Relaxed structures: Ca(001) on Ta-ended Ta2N(10−11) (ε-Fe2N structure)

The metal film is strained to fit the substrate, and the learned potential PET-MAD placed it. DFT then relaxed the substrate's upper half and the film's two nearest planes, with the rest of the film rigid.

The strained film alone (28 Ca atoms), relaxed in r2SCAN+rVV10:
28
Lattice="1.9307 -4.9132 0 17.7885 9.8264 0 0 0 30.78" pbc="T T F"
Ca 1.806 -3.566 16.808
Ca 7.195 -1.447 16.804
Ca 3.52 -0.059 16.807
Ca 8.902 2.061 16.839
Ca 14.229 4.154 16.808
Ca 10.587 5.562 16.815
Ca 15.949 7.664 16.8
Ca 4.495 -2.51 19.543
Ca 0.847 -1.106 19.541
Ca 6.218 1.004 19.52
Ca 16.924 5.213 19.545
Ca 13.277 6.618 19.543
Ca 9.85 -0.403 19.555
Ca 11.565 3.108 19.55
Ca 1.82 -3.559 22.346
Ca 7.178 -1.454 22.346
Ca 3.534 -0.05 22.346
Ca 8.892 2.056 22.346
Ca 14.25 4.161 22.346
Ca 10.605 5.565 22.346
Ca 15.964 7.671 22.346
Ca 4.499 -2.507 25.12
Ca 0.854 -1.103 25.12
Ca 9.857 -0.401 25.12
Ca 6.213 1.003 25.12
Ca 11.571 3.109 25.12
Ca 16.929 5.214 25.12
Ca 13.285 6.618 25.12

The substrate's slab alone (27 N and 54 Ta atoms), relaxed in r2SCAN+rVV10:
81
Lattice="1.9307 -4.9132 0 17.7885 9.8264 0 0 0 30.78" pbc="T T F"
N 2.681 1.328 5.5
N 9.898 1.328 5.5
N 15.183 6.242 5.5
Ta 4.726 1.009 5.64
Ta 11.942 1.009 5.64
Ta 17.228 5.923 5.64
Ta 2.559 -3.684 5.957
N 6.356 -0.297 6.042
Ta 7.845 1.229 5.957
N 11.641 4.616 6.042
N 18.858 4.616 6.042
Ta 13.131 6.143 5.957
Ta 4.801 -1.769 6.505
Ta 10.087 3.144 6.505
Ta 15.373 8.058 6.505
N 2.665 -1.759 6.614
N 7.951 3.155 6.614
N 15.168 3.155 6.614
Ta 7.747 -1.654 6.89
Ta 13.033 3.26 6.89
Ta 18.319 8.173 6.89
Ta 2.764 0.173 7.452
Ta 9.98 0.173 7.452
Ta 15.266 5.086 7.452
Ta 5.882 0.456 8.083
Ta 11.168 5.369 8.083
Ta 18.385 5.369 8.083
Ta 2.876 -2.638 8.646
Ta 8.162 2.275 8.646
Ta 13.448 7.189 8.646
N 6.024 2.412 8.883
N 13.241 2.412 8.883
N 18.526 7.325 8.883
Ta 5.829 -2.422 9.107
Ta 11.115 2.492 9.107
Ta 16.401 7.405 9.107
N 2.437 0.958 9.438
N 9.654 0.958 9.438
N 14.94 5.871 9.438
Ta 0.966 -0.565 9.728
Ta 8.183 -0.565 9.728
Ta 13.469 4.348 9.728
N 6.046 -0.46 9.996
N 11.331 4.453 9.996
N 18.548 4.453 9.996
Ta 3.891 -0.362 10.253
Ta 9.177 4.551 10.253
Ta 16.394 4.551 10.253
Ta 6.244 1.52 10.884
Ta 13.461 1.52 10.884
Ta 18.747 6.433 10.884
Ta 3.922 -3.174 11.349
Ta 9.208 1.739 11.349
Ta 14.493 6.653 11.349
Ta 6.255 -1.322 11.917
Ta 11.541 3.591 11.917
Ta 16.827 8.504 11.917
N 4.109 -1.212 12.209
N 9.395 3.701 12.209
N 16.611 3.701 12.209
Ta 1.967 -1.099 12.581
Ta 7.253 3.814 12.581
Ta 14.47 3.814 12.581
N 5.798 2.255 12.878
N 13.015 2.255 12.878
N 18.3 7.168 12.878
Ta 4.306 0.78 13.053
Ta 11.523 0.78 13.053
Ta 16.809 5.694 13.053
N 2.211 0.843 13.412
N 9.428 0.843 13.412
N 14.714 5.756 13.412
Ta 2.079 -3.954 13.544
Ta 7.365 0.96 13.544
Ta 12.65 5.873 13.544
Ta 4.387 -2.134 14.043
Ta 9.673 2.779 14.043
Ta 14.959 7.692 14.043
Ta 7 -1.626 14.546
Ta 12.285 3.287 14.546
Ta 17.571 8.2 14.546

The strained film alone (28 Ca atoms), relaxed in r2SCAN+rVV10:
28
Lattice="1.9307 -4.9132 0 17.7885 9.8264 0 0 0 30.78" pbc="T T F"
Ca 1.341 -2.496 16.434
Ca 6.699 -0.39 16.434
Ca 3.055 1.014 16.434
Ca 12.057 1.716 16.434
Ca 8.413 3.119 16.434
Ca 17.416 3.821 16.434
Ca 13.771 5.225 16.434
Ca 4.016 -1.442 19.175
Ca 0.372 -0.039 19.175
Ca 9.375 0.663 19.175
Ca 5.73 2.067 19.175
Ca 14.733 2.769 19.175
Ca 11.088 4.173 19.175
Ca 16.447 6.278 19.175
Ca 1.339 -2.496 22.006
Ca 6.697 -0.39 22.006
Ca 3.052 1.014 22.006
Ca 12.055 1.716 22.006
Ca 8.411 3.12 22.006
Ca 17.413 3.822 22.006
Ca 13.769 5.225 22.006
Ca 4.018 -1.443 24.78
Ca 0.373 -0.039 24.78
Ca 9.376 0.663 24.78
Ca 5.731 2.067 24.78
Ca 14.734 2.769 24.78
Ca 11.09 4.172 24.78
Ca 16.448 6.278 24.78
